Relaxed structures from a DFT study of the etch step (*N)2(*NH)SiCl + HF(g) + NH3(g) → (*N)2(*NH)SiF + HCl(g) + NH3(g) (HF replacing Cl, with NH3 as the proton's relay) on β-Si3N4(0001) with 6.0 Cl and 6.0 NH per nm²

They can include metastable forms, forms that only their symmetry keeps from distorting, and reference structures, such as a clean host or a free molecule. Many lattices were held, and may come from another functional. Learned potentials proposed many of the starting structures, and made any amorphous part.

A slab (9 Cl, 1 F, 31 H, 61 N and 45 Si atoms), relaxed in r2SCAN+rVV10 with the first 60 atoms held:
147
Lattice="13.1581 0 0 -6.5791 11.3953 0 0 0 25" pbc="T T F"
H 10.907 0.976 6
H 6.859 1.361 6
H 1.971 1.461 6
H 4.328 4.775 6
H 0.28 5.159 6
H 8.55 5.26 6
H -2.251 8.573 6
H 6.859 8.958 6
H 1.971 9.058 6
H 4.546 1.866 6.36
H -0.657 2.727 6.36
H 9.269 3.005 6.359
H -2.033 5.664 6.36
H 5.922 6.525 6.36
H 2.689 6.803 6.359
H 4.546 9.463 6.36
H -0.657 10.323 6.36
H -3.89 10.602 6.359
N 8.772 0 7.197
Si 10.487 0.212 7.197
Si 7.731 1.379 7.197
Si 1.52 2.207 7.197
N -0.203 2.392 7.197
N 4.609 2.426 7.197
N 8.752 2.779 7.197
N 2.193 3.798 7.197
Si 3.908 4.011 7.197
Si 1.152 5.177 7.197
Si 8.099 6.006 7.197
N -1.97 6.225 7.197
N 6.376 6.191 7.197
N 2.173 6.577 7.197
N -4.386 7.597 7.197
Si -2.672 7.809 7.197
Si 7.731 8.975 7.197
Si 1.52 9.804 7.197
N -0.203 9.989 7.197
N 4.609 10.023 7.197
N -4.406 10.375 7.197
N 4.386 0 8.649
N 10.985 1.02 8.649
N 1.97 1.372 8.649
N 6.783 1.406 8.649
Si 5.059 1.591 8.649
Si -1.152 2.42 8.649
Si 9.251 3.586 8.649
N -2.193 3.799 8.649
N 4.406 4.818 8.649
N 0.203 5.205 8.649
N 8.549 5.171 8.649
Si -1.52 5.389 8.649
Si 5.427 6.218 8.649
Si 2.672 7.384 8.649
N 4.386 7.597 8.649
N -2.173 8.617 8.649
N 1.97 8.969 8.649
N 6.782 9.003 8.649
Si 5.059 9.188 8.649
Si -1.152 10.017 8.649
Si -3.908 11.183 8.649
Si 10.482 0.201 10.089
Si 7.74 1.374 10.09
N -0.211 2.379 10.084
N 4.623 2.427 10.089
N 8.755 2.782 10.091
N 2.191 3.791 10.129
Si 3.902 4.005 10.091
Si 1.158 5.173 10.1
Si 8.094 6.01 10.095
N -1.954 6.216 10.1
N 6.367 6.185 10.092
N 2.173 6.585 10.092
N -4.383 7.6 10.108
Si -2.664 7.802 10.099
Si 7.742 8.992 10.096
Si 1.504 9.801 10.096
N -0.221 9.983 10.101
N 4.618 10.016 10.093
N -4.411 10.407 10.108
N 2.191 11.385 10.097
Si 1.517 2.188 10.157
N 10.95 1.021 11.537
N 6.793 1.366 11.537
Si 5.08 1.599 11.543
Si -1.159 2.394 11.526
Si 9.252 3.586 11.547
N 4.363 4.854 11.532
N 8.555 5.168 11.544
Si 5.416 6.22 11.542
Si 2.676 7.393 11.543
N 1.974 8.971 11.549
N 6.78 8.969 11.539
Si 5.071 9.189 11.548
N 10.967 3.788 11.632
N 0.217 5.181 11.565
Si -1.505 5.372 11.554
N 4.388 7.605 11.638
N -2.186 8.618 11.554
Si -1.174 10.022 11.559
Si -3.931 11.228 11.584
N 4.379 0.018 11.652
N 1.96 1.41 11.656
N -0.171 2.37 12.888
N 4.712 2.568 12.889
N 8.721 2.716 12.913
N 6.432 6.188 12.91
N -2.018 6.258 12.914
N 2.183 6.504 12.905
N -0.152 9.99 12.924
N 4.584 10.079 12.915
N -4.434 10.269 12.902
Si 10.46 0.217 12.98
Si 7.735 1.348 12.978
Si 3.885 4.022 12.957
Si 1.179 5.151 12.999
Si 8.109 6 12.983
Si -2.699 7.803 12.985
Si 7.731 8.922 12.972
Si 1.525 9.816 12.983
N 8.768 7.57 13.07
N 2.189 11.385 13.058
N 2.207 3.787 13.183
Si 1.485 2.2 13.264
H 4.645 2.01 13.733
H -0.696 2.646 13.709
H 9.194 2.965 13.774
H -2.064 5.717 13.769
H 6.001 6.555 13.75
H 2.619 6.801 13.769
H 4.585 9.551 13.779
H -0.604 10.284 13.782
H -3.951 10.501 13.761
Cl 2.855 1.07 14.63
Cl 10.949 1.086 14.792
Cl 6.736 1.338 14.797
Cl 4.466 4.94 14.788
Cl 8.605 5.119 14.794
Cl 0.157 5.367 14.803
Cl -2.189 8.67 14.795
Cl 2.043 8.931 14.788
Cl 6.707 8.915 14.783
F 0.792 2.481 14.988
H 1.587 3.061 15.952
H 2.979 4.043 16.127
N 2.251 3.56 16.676
H 1.731 4.242 17.22
H 2.688 2.87 17.279

A slab (9 Cl, 1 F, 31 H, 61 N and 45 Si atoms), relaxed in r2SCAN+rVV10 with the first 60 atoms held:
147
Lattice="13.1581 0 0 -6.5791 11.3953 0 0 0 25" pbc="T T F"
H 10.907 0.976 6
H 6.859 1.361 6
H 1.971 1.461 6
H 4.328 4.775 6
H 0.28 5.159 6
H 8.55 5.26 6
H -2.251 8.573 6
H 6.859 8.958 6
H 1.971 9.058 6
H 4.546 1.866 6.36
H -0.657 2.727 6.36
H 9.269 3.005 6.359
H -2.033 5.664 6.36
H 5.922 6.525 6.36
H 2.689 6.803 6.359
H 4.546 9.463 6.36
H -0.657 10.323 6.36
H -3.89 10.602 6.359
N 8.772 0 7.197
Si 10.487 0.212 7.197
Si 7.731 1.379 7.197
Si 1.52 2.207 7.197
N -0.203 2.392 7.197
N 4.609 2.426 7.197
N 8.752 2.779 7.197
N 2.193 3.798 7.197
Si 3.908 4.011 7.197
Si 1.152 5.177 7.197
Si 8.099 6.006 7.197
N -1.97 6.225 7.197
N 6.376 6.191 7.197
N 2.173 6.577 7.197
N -4.386 7.597 7.197
Si -2.672 7.809 7.197
Si 7.731 8.975 7.197
Si 1.52 9.804 7.197
N -0.203 9.989 7.197
N 4.609 10.023 7.197
N -4.406 10.375 7.197
N 4.386 0 8.649
N 10.985 1.02 8.649
N 1.97 1.372 8.649
N 6.783 1.406 8.649
Si 5.059 1.591 8.649
Si -1.152 2.42 8.649
Si 9.251 3.586 8.649
N -2.193 3.799 8.649
N 4.406 4.818 8.649
N 0.203 5.205 8.649
N 8.549 5.171 8.649
Si -1.52 5.389 8.649
Si 5.427 6.218 8.649
Si 2.672 7.384 8.649
N 4.386 7.597 8.649
N -2.173 8.617 8.649
N 1.97 8.969 8.649
N 6.782 9.003 8.649
Si 5.059 9.188 8.649
Si -1.152 10.017 8.649
Si -3.908 11.183 8.649
N 8.77 -0.001 10.104
Si 10.486 0.201 10.095
Si 7.733 1.386 10.101
Si 1.512 2.213 10.084
N -0.213 2.393 10.088
N 4.623 2.417 10.102
N 8.75 2.792 10.094
N 2.196 3.802 10.111
Si 3.915 3.999 10.099
Si 1.16 5.186 10.096
Si 8.09 6.011 10.096
N -1.956 6.222 10.093
N 6.361 6.183 10.1
N 2.18 6.59 10.1
N -4.386 7.599 10.103
Si -2.668 7.805 10.102
Si 7.738 8.984 10.102
Si 1.508 9.805 10.1
N -0.216 9.984 10.1
N 4.619 10.013 10.099
N -4.401 10.388 10.103
N 10.97 1.024 11.541
N 1.977 1.388 11.525
Si -1.174 2.419 11.534
Si 9.249 3.608 11.545
N 8.555 5.189 11.549
Si -1.508 5.384 11.545
N 6.791 1.403 11.559
Si 5.074 1.579 11.565
N -2.196 3.804 11.613
N 4.396 4.806 11.565
N 0.213 5.189 11.551
Si 5.419 6.207 11.563
Si 2.671 7.402 11.559
N 4.39 7.597 11.65
N -2.183 8.616 11.558
N 1.973 8.981 11.557
N 6.798 8.999 11.562
Si 5.081 9.186 11.561
Si -1.162 10.009 11.563
Si -3.909 11.199 11.567
N -2.193 11.394 11.631
Si 1.506 2.221 12.943
N -0.162 2.424 12.893
N 4.549 2.435 12.946
N 8.754 2.732 12.907
N 6.436 6.192 12.929
N -2.012 6.254 12.91
N 2.154 6.517 12.922
N -0.15 10.013 12.934
N 4.585 10.08 12.922
Si 10.466 0.221 12.984
Si 7.751 1.377 13.002
Si 3.886 3.982 12.993
Si 1.164 5.153 12.988
Si 8.119 6.039 12.988
Si -2.679 7.806 13.006
Si 7.757 8.985 13.008
Si 1.527 9.833 12.996
N -4.432 10.368 12.963
N 8.777 0.006 13.056
N 2.189 3.784 13.107
N -4.381 7.613 13.06
H 4.491 1.865 13.793
H -0.622 2.68 13.758
H 9.173 3.03 13.78
H -2.026 5.722 13.771
H 5.999 6.54 13.774
H 2.596 6.8 13.789
H 4.586 9.556 13.788
H -0.612 10.31 13.79
H -3.985 10.664 13.834
F 1.86 1.424 14.27
Cl 10.982 1.101 14.789
Cl 6.797 1.431 14.801
Cl 4.403 4.875 14.808
Cl 0.152 5.166 14.807
Cl 8.629 5.157 14.791
Cl -2.14 8.606 14.802
Cl 2.052 8.948 14.79
Cl 6.725 8.95 14.802
Cl 3.943 0.293 16.026
H 2.72 3.399 16.025
H 3.078 1.674 16.405
H 1.464 2.429 16.499
N 2.445 2.642 16.653
H 2.592 2.932 17.615

A slab (9 Cl, 1 F, 31 H, 61 N and 45 Si atoms), relaxed in r2SCAN+rVV10 with the first 60 atoms held:
147
Lattice="13.1581 0 0 -6.5791 11.3953 0 0 0 25" pbc="T T F"
H 10.907 0.976 6
H 6.859 1.361 6
H 1.971 1.461 6
H 4.328 4.775 6
H 0.28 5.159 6
H 8.55 5.26 6
H -2.251 8.573 6
H 6.859 8.958 6
H 1.971 9.058 6
H 4.546 1.866 6.36
H -0.657 2.727 6.36
H 9.269 3.005 6.359
H -2.033 5.664 6.36
H 5.922 6.525 6.36
H 2.689 6.803 6.359
H 4.546 9.463 6.36
H -0.657 10.323 6.36
H -3.89 10.602 6.359
N 8.772 0 7.197
Si 10.487 0.212 7.197
Si 7.731 1.379 7.197
Si 1.52 2.207 7.197
N -0.203 2.392 7.197
N 4.609 2.426 7.197
N 8.752 2.779 7.197
N 2.193 3.798 7.197
Si 3.908 4.011 7.197
Si 1.152 5.177 7.197
Si 8.099 6.006 7.197
N -1.97 6.225 7.197
N 6.376 6.191 7.197
N 2.173 6.577 7.197
N -4.386 7.597 7.197
Si -2.672 7.809 7.197
Si 7.731 8.975 7.197
Si 1.52 9.804 7.197
N -0.203 9.989 7.197
N 4.609 10.023 7.197
N -4.406 10.375 7.197
N 4.386 0 8.649
N 10.985 1.02 8.649
N 1.97 1.372 8.649
N 6.783 1.406 8.649
Si 5.059 1.591 8.649
Si -1.152 2.42 8.649
Si 9.251 3.586 8.649
N -2.193 3.799 8.649
N 4.406 4.818 8.649
N 0.203 5.205 8.649
N 8.549 5.171 8.649
Si -1.52 5.389 8.649
Si 5.427 6.218 8.649
Si 2.672 7.384 8.649
N 4.386 7.597 8.649
N -2.173 8.617 8.649
N 1.97 8.969 8.649
N 6.782 9.003 8.649
Si 5.059 9.188 8.649
Si -1.152 10.017 8.649
Si -3.908 11.183 8.649
Si 10.486 0.2 10.095
Si 7.734 1.384 10.101
Si 1.513 2.207 10.101
N -0.213 2.385 10.091
N 4.623 2.42 10.096
N 8.75 2.79 10.091
N 2.196 3.797 10.108
Si 3.914 4.001 10.1
Si 1.162 5.183 10.096
Si 8.089 6.013 10.096
N -1.961 6.219 10.091
N 6.361 6.188 10.1
N 2.18 6.59 10.1
N -4.386 7.601 10.108
Si -2.668 7.804 10.101
Si 7.737 8.987 10.1
Si 1.507 9.803 10.101
N -0.216 9.982 10.097
N 4.618 10.011 10.1
N -4.407 10.391 10.097
N 2.19 11.393 10.108
N 10.967 1.018 11.547
Si -1.173 2.412 11.536
Si 9.254 3.608 11.536
N 0.214 5.192 11.547
N 8.556 5.187 11.547
Si -1.503 5.374 11.536
N 4.386 0.001 11.595
N 1.963 1.38 11.564
N 6.792 1.407 11.564
Si 5.071 1.582 11.556
N -2.193 3.798 11.6
N 4.399 4.806 11.564
Si 5.416 6.205 11.562
Si 2.667 7.4 11.561
N 4.387 7.597 11.648
N -2.177 8.609 11.563
N 1.961 8.979 11.564
N 6.796 9.005 11.564
Si 5.076 9.184 11.562
Si -1.166 10.012 11.556
Si -3.906 11.198 11.556
N -0.172 2.43 12.901
N 4.562 2.439 12.936
N 8.768 2.731 12.901
N -2.019 6.234 12.9
N 6.438 6.199 12.924
N 2.151 6.518 12.923
N -0.17 10.024 12.936
N 4.57 10.073 12.923
N -4.393 10.328 12.937
Si 10.457 0.216 12.988
Si 7.757 1.388 12.999
Si 1.497 2.225 13
Si 3.888 3.983 12.998
Si 1.163 5.15 12.989
Si 8.117 6.029 12.989
Si -2.676 7.782 12.998
Si 7.764 8.973 12.998
Si 1.505 9.834 12.998
N 8.763 0.006 13.072
N 2.192 3.787 13.073
N -4.376 7.601 13.072
H -0.651 10.408 13.749
H -3.82 10.553 13.75
H 4.472 1.831 13.75
H -0.639 2.665 13.768
H 9.202 3.021 13.769
H -1.984 5.715 13.768
H 5.984 6.476 13.786
H 2.622 6.77 13.784
H 4.555 9.54 13.785
F 4.385 0.002 14.529
Cl 10.977 1.09 14.793
Cl 4.398 4.878 14.799
Cl 8.616 5.141 14.793
Cl 0.145 5.163 14.792
Cl 2.024 8.945 14.799
Cl 6.735 8.966 14.799
Cl 1.811 1.38 14.855
Cl 6.87 1.535 14.854
Cl -2.103 8.476 14.853
H -2.199 11.387 15.569
N -2.208 11.366 16.989
H -2.731 10.565 17.328
H 3.942 0.812 17.36
H -1.262 11.304 17.351

A slab (9 Cl, 1 F, 31 H, 61 N and 45 Si atoms), relaxed in r2SCAN+rVV10 with the first 60 atoms held:
147
Lattice="13.1581 0 0 -6.5791 11.3953 0 0 0 25" pbc="T T F"
H 10.907 0.976 6
H 6.859 1.361 6
H 1.971 1.461 6
H 4.328 4.775 6
H 0.28 5.159 6
H 8.55 5.26 6
H -2.251 8.573 6
H 6.859 8.958 6
H 1.971 9.058 6
H 4.546 1.866 6.36
H -0.657 2.727 6.36
H 9.269 3.005 6.359
H -2.033 5.664 6.36
H 5.922 6.525 6.36
H 2.689 6.803 6.359
H 4.546 9.463 6.36
H -0.657 10.323 6.36
H -3.89 10.602 6.359
N 8.772 0 7.197
Si 10.487 0.212 7.197
Si 7.731 1.379 7.197
Si 1.52 2.207 7.197
N -0.203 2.392 7.197
N 4.609 2.426 7.197
N 8.752 2.779 7.197
N 2.193 3.798 7.197
Si 3.908 4.011 7.197
Si 1.152 5.177 7.197
Si 8.099 6.006 7.197
N -1.97 6.225 7.197
N 6.376 6.191 7.197
N 2.173 6.577 7.197
N -4.386 7.597 7.197
Si -2.672 7.809 7.197
Si 7.731 8.975 7.197
Si 1.52 9.804 7.197
N -0.203 9.989 7.197
N 4.609 10.023 7.197
N -4.406 10.375 7.197
N 4.386 0 8.649
N 10.985 1.02 8.649
N 1.97 1.372 8.649
N 6.783 1.406 8.649
Si 5.059 1.591 8.649
Si -1.152 2.42 8.649
Si 9.251 3.586 8.649
N -2.193 3.799 8.649
N 4.406 4.818 8.649
N 0.203 5.205 8.649
N 8.549 5.171 8.649
Si -1.52 5.389 8.649
Si 5.427 6.218 8.649
Si 2.672 7.384 8.649
N 4.386 7.597 8.649
N -2.173 8.617 8.649
N 1.97 8.969 8.649
N 6.782 9.003 8.649
Si 5.059 9.188 8.649
Si -1.152 10.017 8.649
Si -3.908 11.183 8.649
N 8.772 0.001 10.104
Si 10.489 0.206 10.097
Si 7.737 1.386 10.099
Si 1.51 2.21 10.096
N -0.216 2.388 10.098
N 4.617 2.417 10.098
N 8.756 2.791 10.1
N 2.191 3.798 10.106
Si 3.909 4.003 10.097
Si 1.155 5.184 10.099
Si 8.093 6.006 10.1
N -1.96 6.215 10.1
N 6.366 6.187 10.093
N 2.175 6.587 10.094
N -4.384 7.596 10.103
Si -2.667 7.8 10.099
Si 7.739 8.98 10.096
Si 1.511 9.808 10.096
N -0.216 9.987 10.098
N 4.617 10.017 10.093
N -4.402 10.388 10.097
N 4.39 4.822 11.547
Si 5.415 6.213 11.547
Si 2.674 7.401 11.545
N 1.979 8.981 11.546
N 6.788 8.992 11.547
Si 5.073 9.181 11.546
N 4.385 -0.001 11.646
N 10.975 1.018 11.552
N 1.974 1.383 11.553
N 6.79 1.395 11.555
Si 5.073 1.586 11.557
Si -1.165 2.412 11.557
Si 9.248 3.6 11.562
N -2.193 3.798 11.64
N 0.21 5.197 11.555
N 8.554 5.182 11.555
Si -1.509 5.384 11.563
N 4.387 7.598 11.623
N -2.184 8.613 11.555
Si -1.162 10.006 11.558
Si -3.91 11.195 11.557
N -0.152 2.407 12.93
N 4.576 2.477 12.92
N 8.74 2.725 12.933
N 6.424 6.21 12.911
N -2.008 6.261 12.936
N 2.169 6.526 12.91
N -0.143 9.99 12.921
N 4.57 10.057 12.911
N -4.437 10.326 12.923
Si 10.47 0.204 12.991
Si 7.747 1.362 12.995
Si 1.526 2.235 12.983
Si 3.888 4.017 12.988
Si 1.169 5.172 12.992
Si 8.1 6.021 12.999
Si -2.695 7.803 12.995
Si 7.738 8.953 12.987
Si 1.535 9.821 12.987
N 2.193 3.802 13.064
N 8.77 7.596 13.057
N 2.195 11.394 13.059
H 4.603 1.957 13.79
H -0.614 2.725 13.776
H 9.204 2.991 13.797
H -2.056 5.712 13.79
H 5.962 6.458 13.778
H 2.615 6.804 13.776
H 4.577 9.529 13.776
H -0.599 10.256 13.785
H -3.936 10.549 13.775
Cl 10.989 1.036 14.797
Cl 2.044 1.348 14.795
Cl 6.726 1.351 14.794
Cl 4.397 4.887 14.794
Cl 0.19 5.213 14.797
Cl 8.561 5.157 14.793
Cl -2.195 8.699 14.791
Cl 2.042 8.941 14.789
Cl 6.724 8.956 14.792
F 10.901 3.866 16.012
H 0.42 2.486 16.486
H -1.507 3.409 16.472
N -0.314 2.689 17.158
H -0.591 1.806 17.574
H 0.096 3.259 17.89

A slab (9 Cl, 1 F, 31 H, 61 N and 45 Si atoms), relaxed in r2SCAN+rVV10 with the first 60 atoms held:
147
Lattice="13.1581 0 0 -6.5791 11.3953 0 0 0 25" pbc="T T F"
H 10.907 0.976 6
H 6.859 1.361 6
H 1.971 1.461 6
H 4.328 4.775 6
H 0.28 5.159 6
H 8.55 5.26 6
H -2.251 8.573 6
H 6.859 8.958 6
H 1.971 9.058 6
H 4.546 1.866 6.36
H -0.657 2.727 6.36
H 9.269 3.005 6.359
H -2.033 5.664 6.36
H 5.922 6.525 6.36
H 2.689 6.803 6.359
H 4.546 9.463 6.36
H -0.657 10.323 6.36
H -3.89 10.602 6.359
N 8.772 0 7.197
Si 10.487 0.212 7.197
Si 7.731 1.379 7.197
Si 1.52 2.207 7.197
N -0.203 2.392 7.197
N 4.609 2.426 7.197
N 8.752 2.779 7.197
N 2.193 3.798 7.197
Si 3.908 4.011 7.197
Si 1.152 5.177 7.197
Si 8.099 6.006 7.197
N -1.97 6.225 7.197
N 6.376 6.191 7.197
N 2.173 6.577 7.197
N -4.386 7.597 7.197
Si -2.672 7.809 7.197
Si 7.731 8.975 7.197
Si 1.52 9.804 7.197
N -0.203 9.989 7.197
N 4.609 10.023 7.197
N -4.406 10.375 7.197
N 4.386 0 8.649
N 10.985 1.02 8.649
N 1.97 1.372 8.649
N 6.783 1.406 8.649
Si 5.059 1.591 8.649
Si -1.152 2.42 8.649
Si 9.251 3.586 8.649
N -2.193 3.799 8.649
N 4.406 4.818 8.649
N 0.203 5.205 8.649
N 8.549 5.171 8.649
Si -1.52 5.389 8.649
Si 5.427 6.218 8.649
Si 2.672 7.384 8.649
N 4.386 7.597 8.649
N -2.173 8.617 8.649
N 1.97 8.969 8.649
N 6.782 9.003 8.649
Si 5.059 9.188 8.649
Si -1.152 10.017 8.649
Si -3.908 11.183 8.649
N 8.772 0 10.105
Si 10.489 0.207 10.1
Si 7.736 1.384 10.098
Si 1.51 2.209 10.098
N -0.216 2.388 10.102
N 4.617 2.419 10.096
N 8.754 2.79 10.097
N 2.192 3.798 10.109
Si 3.908 4.003 10.096
Si 1.156 5.182 10.097
Si 8.092 6.007 10.098
N -1.962 6.216 10.096
N 6.365 6.185 10.096
N 2.178 6.586 10.094
N -4.386 7.596 10.104
Si -2.669 7.801 10.097
Si 7.737 8.98 10.097
Si 1.512 9.807 10.097
N -0.215 9.987 10.097
N 4.617 10.016 10.095
N -4.404 10.388 10.097
N 6.785 1.39 11.549
N 4.389 4.823 11.549
N 0.206 5.191 11.549
Si 2.676 7.396 11.549
N -2.19 8.621 11.549
N 1.982 8.977 11.546
N 6.786 8.986 11.548
N 4.385 0.001 11.646
N 10.968 1.022 11.553
N 1.983 1.386 11.551
Si 5.07 1.587 11.554
Si -1.162 2.41 11.566
Si 9.247 3.595 11.558
N 10.963 3.797 11.645
N 8.557 5.179 11.551
Si -1.512 5.383 11.556
Si 5.42 6.211 11.554
N 4.391 7.596 11.637
Si 5.07 9.184 11.553
Si -1.162 10.009 11.555
Si -3.911 11.195 11.556
N -0.146 2.394 12.935
N 4.578 2.481 12.919
N 8.721 2.723 12.922
N 6.433 6.187 12.923
N -2.008 6.274 12.919
N 2.161 6.52 12.91
N -0.144 9.985 12.919
N 4.572 10.068 12.916
N -4.436 10.32 12.918
Si 10.464 0.215 12.999
Si 7.737 1.353 12.989
Si 1.531 2.223 12.992
Si 3.88 4.016 12.984
Si 1.157 5.166 12.989
Si 8.114 6.017 12.994
Si -2.697 7.813 12.988
Si 7.735 8.953 12.988
Si 1.535 9.818 12.986
N 2.188 3.801 13.074
N 8.768 7.595 13.06
N 2.189 11.391 13.054
H 4.568 1.947 13.779
H -0.6 2.611 13.819
H 9.203 2.965 13.781
H -2.027 5.738 13.779
H 5.982 6.487 13.78
H 2.59 6.811 13.78
H 4.589 9.545 13.784
H -0.6 10.25 13.784
H -3.971 10.577 13.781
Cl 10.967 1.082 14.787
Cl 2.065 1.332 14.783
Cl 6.718 1.345 14.79
Cl 4.39 4.886 14.802
Cl 8.629 5.142 14.791
Cl 0.151 5.215 14.782
Cl -2.195 8.695 14.79
Cl 2.042 8.94 14.79
Cl 6.723 8.951 14.791
H 2.265 3.871 16.45
F -0.562 2.778 16.645
H 0.332 3.097 16.908
N 1.758 3.637 17.299
H 2.318 2.962 17.81
H 1.705 4.48 17.861

A slab (9 Cl, 1 F, 31 H, 61 N and 45 Si atoms), relaxed in r2SCAN+rVV10 with the first 60 atoms held:
147
Lattice="13.1581 0 0 -6.5791 11.3953 0 0 0 25" pbc="T T F"
H 10.907 0.976 6
H 6.859 1.361 6
H 1.971 1.461 6
H 4.328 4.775 6
H 0.28 5.159 6
H 8.55 5.26 6
H -2.251 8.573 6
H 6.859 8.958 6
H 1.971 9.058 6
H 4.546 1.866 6.36
H -0.657 2.727 6.36
H 9.269 3.005 6.359
H -2.033 5.664 6.36
H 5.922 6.525 6.36
H 2.689 6.803 6.359
H 4.546 9.463 6.36
H -0.657 10.323 6.36
H -3.89 10.602 6.359
N 8.772 0 7.197
Si 10.487 0.212 7.197
Si 7.731 1.379 7.197
Si 1.52 2.207 7.197
N -0.203 2.392 7.197
N 4.609 2.426 7.197
N 8.752 2.779 7.197
N 2.193 3.798 7.197
Si 3.908 4.011 7.197
Si 1.152 5.177 7.197
Si 8.099 6.006 7.197
N -1.97 6.225 7.197
N 6.376 6.191 7.197
N 2.173 6.577 7.197
N -4.386 7.597 7.197
Si -2.672 7.809 7.197
Si 7.731 8.975 7.197
Si 1.52 9.804 7.197
N -0.203 9.989 7.197
N 4.609 10.023 7.197
N -4.406 10.375 7.197
N 4.386 0 8.649
N 10.985 1.02 8.649
N 1.97 1.372 8.649
N 6.783 1.406 8.649
Si 5.059 1.591 8.649
Si -1.152 2.42 8.649
Si 9.251 3.586 8.649
N -2.193 3.799 8.649
N 4.406 4.818 8.649
N 0.203 5.205 8.649
N 8.549 5.171 8.649
Si -1.52 5.389 8.649
Si 5.427 6.218 8.649
Si 2.672 7.384 8.649
N 4.386 7.597 8.649
N -2.173 8.617 8.649
N 1.97 8.969 8.649
N 6.782 9.003 8.649
Si 5.059 9.188 8.649
Si -1.152 10.017 8.649
Si -3.908 11.183 8.649
N 8.772 0 10.103
Si 10.489 0.207 10.1
Si 7.736 1.383 10.097
Si 1.51 2.209 10.098
N -0.217 2.388 10.102
N 4.618 2.42 10.096
N 8.753 2.79 10.097
N 2.192 3.798 10.107
Si 3.908 4.003 10.096
Si 1.156 5.183 10.098
Si 8.092 6.006 10.098
N -1.962 6.215 10.097
N 6.365 6.184 10.096
N 2.177 6.586 10.095
N -4.386 7.596 10.105
Si -2.669 7.801 10.097
Si 7.736 8.98 10.097
Si 1.512 9.807 10.097
N -0.215 9.986 10.097
N 4.618 10.017 10.095
N -4.405 10.388 10.097
N 6.785 1.39 11.549
N 4.388 4.824 11.548
Si 2.675 7.396 11.549
N -2.191 8.62 11.549
N 1.981 8.977 11.546
N 6.786 8.985 11.548
N 4.385 0.001 11.646
N 10.967 1.023 11.553
N 1.984 1.387 11.551
Si 5.07 1.587 11.554
Si -1.16 2.409 11.569
Si 9.248 3.594 11.558
N 10.964 3.796 11.646
N 0.207 5.19 11.55
N 8.558 5.179 11.551
Si -1.511 5.382 11.557
Si 5.419 6.212 11.553
N 4.39 7.597 11.636
Si 5.07 9.185 11.553
Si -1.162 10.009 11.556
Si -3.911 11.195 11.556
N -0.143 2.393 12.937
N 4.582 2.483 12.918
N 8.719 2.725 12.923
N 6.432 6.189 12.921
N -2.009 6.273 12.92
N 2.161 6.52 12.911
N -0.145 9.983 12.92
N 4.572 10.07 12.917
N -4.436 10.318 12.917
Si 10.463 0.216 12.999
Si 7.736 1.354 12.989
Si 1.534 2.222 12.993
Si 3.881 4.016 12.983
Si 1.157 5.165 12.991
Si 8.111 6.018 12.992
Si -2.697 7.812 12.989
Si 7.735 8.951 12.988
Si 1.534 9.818 12.986
N 2.19 3.801 13.076
N 8.768 7.594 13.061
N 2.188 11.391 13.054
H 4.569 1.947 13.778
H -0.594 2.608 13.823
H 9.201 2.967 13.781
H -2.02 5.739 13.782
H 5.981 6.488 13.778
H 2.59 6.812 13.781
H 4.59 9.547 13.785
H -0.601 10.248 13.785
H -3.97 10.576 13.78
Cl 10.962 1.086 14.784
Cl 2.085 1.325 14.775
Cl 6.719 1.345 14.792
Cl 4.394 4.886 14.8
Cl 8.612 5.144 14.795
Cl 0.154 5.219 14.785
Cl -2.196 8.693 14.791
Cl 2.042 8.94 14.789
Cl 6.722 8.948 14.79
H 2.348 3.908 16.46
F -0.431 2.692 16.571
H 0.446 3.04 16.862
N 1.845 3.608 17.29
H 2.421 2.916 17.757
H 1.769 4.41 17.906
